Relaxed crystal structures

NbMoO2 (R-3m), relaxed in r2SCAN:
{"group": "R-3m", "cell": {"a": 5.907, "c": 14.43}, "sites": [["Nb", "9e", 0.5, 0, 0], ["Mo", "9d", 0.5, 0, 0.5], ["O", "18h", 0.1675, -0.1675, 0.0825]]}

NbMoO2 (Pmn21), relaxed in r2SCAN:
{"group": "Pmn2_1", "cell": {"a": 3.048, "b": 35.758, "c": 4.655}, "sites": [["Nb", "2a", 0, 0.0349, 0.002], ["Nb", "2a", 0.5, 0.1047, 0.5016], ["Nb", "2a", 0, 0.1745, 0.0008], ["Nb", "2a", 0.5, 0.2449, 0.5], ["Nb", "2a", 0, 0.3157, 0.0097], ["O", "2a", 0.5, 0.0079, 0.2176], ["O", "2a", 0.5, 0.0618, 0.7855], ["O", "2a", 0, 0.0776, 0.2859], ["O", "2a", 0, 0.1316, 0.7179], ["O", "2a", 0.5, 0.1473, 0.2157], ["O", "2a", 0.5, 0.2007, 0.7876], ["O", "2a", 0, 0.2163, 0.2936], ["O", "2a", 0, 0.2682, 0.7199], ["O", "2a", 0.5, 0.285, 0.2157], ["O", "2a", 0.5, 0.336, 0.7208], ["Mo", "2a", 0.5, 0.3789, 0.0472], ["Mo", "2a", 0, 0.373, 0.5113], ["Mo", "2a", 0, 0.4388, 0.0496], ["Mo", "2a", 0.5, 0.4378, 0.5516], ["Mo", "2a", 0.5, 0.5006, 0.0536]]}

NbMoO2 (Pm), relaxed in r2SCAN:
{"group": "Pm", "cell": {"a": 6.894, "b": 3.024, "c": 25.429, "beta": 100.45}, "sites": [["Nb", "1a", 0, 0, 0], ["Nb", "1b", 0.5019, 0.5, -0.0055], ["O", "1a", 0.2896, 0, 0.0027], ["O", "1a", 0.7204, 0, 0.0073], ["O", "1b", 0.0456, 0.5, 0.0581], ["O", "1b", 0.9763, 0.5, 0.9356], ["Nb", "1a", 0.5864, 0, 0.1369], ["Nb", "1b", 0.0874, 0.5, 0.1368], ["O", "1a", 0.8832, 0, 0.1387], ["O", "1a", 0.2951, 0, 0.1401], ["O", "1b", 0.6272, 0.5, 0.1942], ["O", "1b", 0.5501, 0.5, 0.0852], ["Nb", "1a", 0.1788, 0, 0.274], ["Nb", "1b", 0.6799, 0.5, 0.2752], ["O", "1a", 0.4754, 0, 0.2754], ["O", "1a", 0.885, 0, 0.2755], ["O", "1b", 0.2175, 0.5, 0.3305], ["O", "1b", 0.1426, 0.5, 0.2187], ["Nb", "1a", 0.7736, 0, 0.4145], ["Nb", "1b", 0.2717, 0.5, 0.4103], ["O", "1a", 1.0669, 0, 0.4118], ["O", "1a", 0.4769, 0, 0.411], ["O", "1b", 0.8038, 0.5, 0.4617], ["O", "1b", 0.7359, 0.5, 0.3572], ["Nb", "1a", 0.3295, 0, 0.5474], ["Nb", "1b", 0.8725, 0.5, 0.5819], ["O", "1a", 0.6621, 0, 0.5642], ["O", "1a", 1.0586, 0, 0.5582], ["O", "1b", 0.4121, 0.5, 0.6009], ["O", "1b", 0.3297, 0.5, 0.4925], ["Mo", "1a", 0.581, 0, 0.6505], ["Mo", "1b", 0.9144, 0.5, 0.6831], ["Mo", "1a", 0.2337, 0, 0.706], ["Mo", "1b", 0.5425, 0.5, 0.7352], ["Mo", "1a", 0.8685, 0, 0.7704], ["Mo", "1b", 0.1795, 0.5, 0.7946], ["Mo", "1a", 0.5002, 0, 0.8202], ["Mo", "1b", 0.8084, 0.5, 0.8524], ["Mo", "1a", 0.1287, 0, 0.8881], ["Mo", "1b", 0.4385, 0.5, 0.8979]]}

NbMoO2 (Cmc21), relaxed in r2SCAN:
{"group": "Cmc2_1", "cell": {"a": 3.072, "b": 143.223, "c": 4.637}, "sites": [["Nb", "4a", 0.5, 0.2587, 0.5021], ["Nb", "4a", 0, 0.2761, 0.0021], ["Nb", "4a", 0.5, 0.2935, 0.5022], ["Nb", "4a", 0, 0.3108, 0.0022], ["Nb", "4a", 0.5, 0.3282, 0.5022], ["Nb", "4a", 0, 0.3456, 0.002], ["Nb", "4a", 0.5, 0.363, 0.5017], ["Nb", "4a", 0, 0.3804, 0.001], ["Nb", "4a", 0.5, 0.398, 0.5006], ["Nb", "4a", 0, 0.4156, 0.0103], ["O", "4a", 0, 0.252, 0.2874], ["O", "4a", 0, 0.2654, 0.7175], ["O", "4a", 0.5, 0.2694, 0.2175], ["O", "4a", 0.5, 0.2828, 0.7871], ["O", "4a", 0, 0.2868, 0.2871], ["O", "4a", 0, 0.3001, 0.7171], ["O", "4a", 0.5, 0.3042, 0.217], ["O", "4a", 0.5, 0.3175, 0.787], ["O", "4a", 0, 0.3216, 0.2869], ["O", "4a", 0, 0.3349, 0.7166], ["O", "4a", 0.5, 0.3389, 0.2163], ["O", "4a", 0.5, 0.3523, 0.7878], ["O", "4a", 0, 0.3563, 0.288], ["O", "4a", 0, 0.3696, 0.7163], ["O", "4a", 0.5, 0.3736, 0.2146], ["O", "4a", 0.5, 0.3869, 0.7886], ["O", "4a", 0, 0.3908, 0.2944], ["O", "4a", 0, 0.4037, 0.7192], ["O", "4a", 0.5, 0.4079, 0.2151], ["O", "4a", 0.5, 0.4206, 0.7236], ["Mo", "4a", 0.5, 0.4313, 0.0486], ["Mo", "4a", 0, 0.43, 0.5145], ["Mo", "4a", 0, 0.4462, 0.0474], ["Mo", "4a", 0.5, 0.4459, 0.5494], ["Mo", "4a", 0.5, 0.4615, 0.0515], ["Mo", "4a", 0, 0.4614, 0.5499], ["Mo", "4a", 0, 0.4769, 0.0498], ["Mo", "4a", 0.5, 0.4769, 0.5511], ["Mo", "4a", 0.5, 0.4923, 0.0507], ["Mo", "4a", 0, 0.4923, 0.5499]]}

NbMoO2 (P21), relaxed in r2SCAN:
{"group": "P2_1", "cell": {"a": 6.062, "b": 4.7, "c": 35.571, "beta": 89.96}, "sites": [["Nb", "2a", 0.903, 0.0134, 0.0366], ["Nb", "2a", 0.3477, -0.0336, 0.0323], ["Nb", "2a", 0.1525, 0.4652, 0.1056], ["Nb", "2a", 0.5986, 0.5138, 0.1012], ["Nb", "2a", 0.4053, 0.009, 0.1742], ["Nb", "2a", 0.8482, -0.0332, 0.1702], ["Nb", "2a", 0.6521, 0.4637, 0.2433], ["Nb", "2a", 0.1056, 0.5073, 0.2386], ["Nb", "2a", 0.9073, 0.002, 0.3121], ["Nb", "2a", 0.3593, -0.0303, 0.3093], ["O", "2a", 0.1399, 0.2276, 0.0052], ["O", "2a", 0.618, 0.1966, 0.0077], ["O", "2a", 0.1108, 0.7522, 0.0637], ["O", "2a", 0.6325, 0.7835, 0.0612], ["O", "2a", 0.3904, 0.2524, 0.0742], ["O", "2a", 0.8681, 0.2833, 0.0767], ["O", "2a", 0.3599, 0.7264, 0.1326], ["O", "2a", 0.8829, 0.6962, 0.13], ["O", "2a", 0.64, 0.2281, 0.1431], ["O", "2a", 0.1193, 0.1964, 0.1457], ["O", "2a", 0.614, 0.7492, 0.2017], ["O", "2a", 0.1323, 0.7792, 0.1989], ["O", "2a", 0.8933, 0.2473, 0.2125], ["O", "2a", 0.3705, 0.2771, 0.2149], ["O", "2a", 0.8755, 0.7001, 0.2717], ["O", "2a", 0.3789, 0.6821, 0.2685], ["O", "2a", 0.1373, 0.2145, 0.2815], ["O", "2a", 0.626, 0.1831, 0.283], ["O", "2a", 0.1213, 0.6988, 0.3377], ["O", "2a", 0.6339, 0.745, 0.3369], ["Mo", "2a", 0.1282, 0.0371, 0.3787], ["Mo", "2a", 0.6272, 0.061, 0.3782], ["Mo", "2a", 0.3644, 0.5102, 0.3733], ["Mo", "2a", 0.861, 0.5076, 0.373], ["Mo", "2a", 0.3753, 0.043, 0.4385], ["Mo", "2a", 0.8742, 0.0438, 0.4383], ["Mo", "2a", 0.1259, 0.5439, 0.4373], ["Mo", "2a", 0.6254, 0.5529, 0.4373], ["Mo", "2a", 0.1254, 0.0483, 0.5004], ["Mo", "2a", 0.6252, 0.0496, 0.5004]]}

NbMoO2 (Pm), relaxed in r2SCAN:
{"group": "Pm", "cell": {"a": 4.631, "b": 3.085, "c": 31.872, "beta": 89.42}, "sites": [["Nb", "1a", 0, 0, 0], ["Nb", "1b", 0.4948, 0.5, 0.0791], ["Nb", "1a", -0.0081, 0, 0.1573], ["Nb", "1b", 0.4864, 0.5, 0.2353], ["Nb", "1a", -0.0187, 0, 0.3133], ["Nb", "1b", 0.476, 0.5, 0.3912], ["Nb", "1a", -0.0283, 0, 0.4693], ["Nb", "1b", 0.465, 0.5, 0.5469], ["O", "1a", 0.6827, 0, 0.9572], ["O", "1b", 0.2276, 0.5, 0.98], ["O", "1b", 0.7904, 0.5, 0.0324], ["O", "1a", 0.2825, 0, 0.0518], ["O", "1a", 0.7076, 0, 0.1095], ["O", "1b", 0.2105, 0.5, 0.1279], ["O", "1b", 0.7779, 0.5, 0.1874], ["O", "1a", 0.2754, 0, 0.2055], ["O", "1a", 0.6973, 0, 0.2653], ["O", "1b", 0.1962, 0.5, 0.2834], ["O", "1b", 0.765, 0.5, 0.3434], ["O", "1a", 0.2628, 0, 0.3615], ["O", "1a", 0.6826, 0, 0.4217], ["O", "1b", 0.1831, 0.5, 0.4389], ["O", "1b", 0.7605, 0.5, 0.5004], ["O", "1a", 0.2555, 0, 0.5166], ["O", "1a", 0.6518, 0, 0.5834], ["O", "1b", 0.1511, 0.5, 0.5931], ["Nb", "1a", -0.0213, 0, 0.6329], ["Mo", "1b", 0.4778, 0.5, 0.6387], ["Mo", "1a", 0.4855, 0, 0.7054], ["Mo", "1b", -0.0143, 0.5, 0.7063], ["Mo", "1a", -0.015, 0, 0.774], ["Mo", "1b", 0.4841, 0.5, 0.7764], ["Mo", "1a", 0.478, 0, 0.8449], ["Mo", "1b", -0.0221, 0.5, 0.8444], ["Mo", "1a", -0.0242, 0, 0.9073], ["Mo", "1b", 0.4614, 0.5, 0.9197]]}

NbMoO2 (Pm), relaxed in r2SCAN:
{"group": "Pm", "cell": {"a": 4.696, "b": 3.053, "c": 31.807, "beta": 89.88}, "sites": [["Nb", "1a", 0, 0, 0], ["Nb", "1b", 0.499, 0.5, 0.0772], ["Nb", "1a", -0.0047, 0, 0.1551], ["Nb", "1b", 0.4942, 0.5, 0.233], ["Nb", "1a", -0.0071, 0, 0.3108], ["Nb", "1b", 0.4916, 0.5, 0.3887], ["Nb", "1a", -0.0066, 0, 0.4666], ["Nb", "1b", 0.4932, 0.5, 0.544], ["O", "1a", 0.6884, 0, 0.9529], ["O", "1b", 0.1638, 0.5, 0.9584], ["O", "1b", 0.7821, 0.5, 0.0295], ["O", "1a", 0.2874, 0, 0.044], ["O", "1a", 0.7079, 0, 0.108], ["O", "1b", 0.2033, 0.5, 0.124], ["O", "1b", 0.7826, 0.5, 0.1853], ["O", "1a", 0.2827, 0, 0.2022], ["O", "1a", 0.7078, 0, 0.2634], ["O", "1b", 0.2076, 0.5, 0.2805], ["O", "1b", 0.7799, 0.5, 0.3416], ["O", "1a", 0.2791, 0, 0.3586], ["O", "1a", 0.6973, 0, 0.4199], ["O", "1b", 0.2012, 0.5, 0.4358], ["O", "1b", 0.7814, 0.5, 0.4998], ["O", "1a", 0.2776, 0, 0.5139], ["O", "1a", 0.6648, 0, 0.5839], ["O", "1b", 0.1833, 0.5, 0.5905], ["Nb", "1a", 0.3322, 0, 0.6326], ["Mo", "1b", 0.846, 0.5, 0.6335], ["Mo", "1a", 0.8223, 0, 0.7023], ["Mo", "1b", 0.3245, 0.5, 0.7044], ["Mo", "1a", 0.3159, 0, 0.7717], ["Mo", "1b", 0.8176, 0.5, 0.7735], ["Mo", "1a", 0.8233, 0, 0.8409], ["Mo", "1b", 0.3197, 0.5, 0.8434], ["Mo", "1a", 0.3558, 0, 0.9111], ["Mo", "1b", 0.8335, 0.5, 0.9111]]}

NbMoO2 (P21/c), relaxed in r2SCAN:
{"group": "P2_1/c", "cell": {"a": 38.808, "b": 4.669, "c": 5.604, "beta": 94.17}, "sites": [["Nb", "4e", 0.0364, -0.0277, 0.8567], ["Nb", "4e", 0.0984, 0.0275, 0.6665], ["Nb", "4e", 0.1711, -0.0271, 0.38], ["Nb", "4e", 0.2334, 0.0248, 0.1909], ["Nb", "4e", 0.3065, -0.0173, 0.9245], ["O", "4e", 0.0514, 0.2591, 0.1082], ["O", "4e", 0.1234, 0.2937, 0.8727], ["O", "4e", 0.1864, 0.2583, 0.6326], ["O", "4e", 0.2583, 0.2852, 0.4055], ["O", "4e", 0.3265, 0.3335, 0.1075], ["O", "4e", 0.0113, 0.7055, 0.6508], ["O", "4e", 0.0833, 0.7415, 0.4144], ["O", "4e", 0.146, 0.7063, 0.1735], ["O", "4e", 0.2175, 0.7462, 0.9354], ["O", "4e", 0.2808, 0.7044, 0.6873], ["Mo", "4e", 0.3602, 0.726, 0.1732], ["Mo", "4e", 0.3853, 0.2499, 0.0374], ["Mo", "4e", 0.4209, 0.7457, 0.8752], ["Mo", "4e", 0.4506, 0.2555, 0.7289], ["Mo", "4e", 0.4844, 0.7465, 0.5729]]}

NbMoO2 (P21/c), relaxed in r2SCAN:
{"group": "P2_1/c", "cell": {"a": 31.883, "b": 4.445, "c": 5.704, "beta": 92.54}, "sites": [["Nb", "4e", 0.037, 0.0274, 0.397], ["Nb", "4e", 0.1254, 0.5056, 0.1861], ["Nb", "4e", 0.2141, 0.5113, 0.4935], ["Nb", "4e", 0.3165, 0.7487, 0.2656], ["Mo", "4e", 0.3613, 0.2489, 0.5532], ["Mo", "4e", 0.4006, 0.7499, 0.9047], ["Mo", "4e", 0.4411, 0.2502, 0.7409], ["Mo", "4e", 0.4801, 0.7502, 0.0805], ["O", "4e", 0.0187, 0.7264, 0.6342], ["O", "4e", 0.0707, 0.217, 0.6688], ["O", "4e", 0.0977, 0.7135, 0.9127], ["O", "4e", 0.1497, 0.2101, 0.9653], ["O", "4e", 0.1795, 0.7214, 0.2091], ["O", "4e", 0.2262, 0.2319, 0.2543], ["O", "4e", 0.2664, 0.721, 0.5017], ["O", "4e", 0.3137, 0.2499, 0.7852]]}
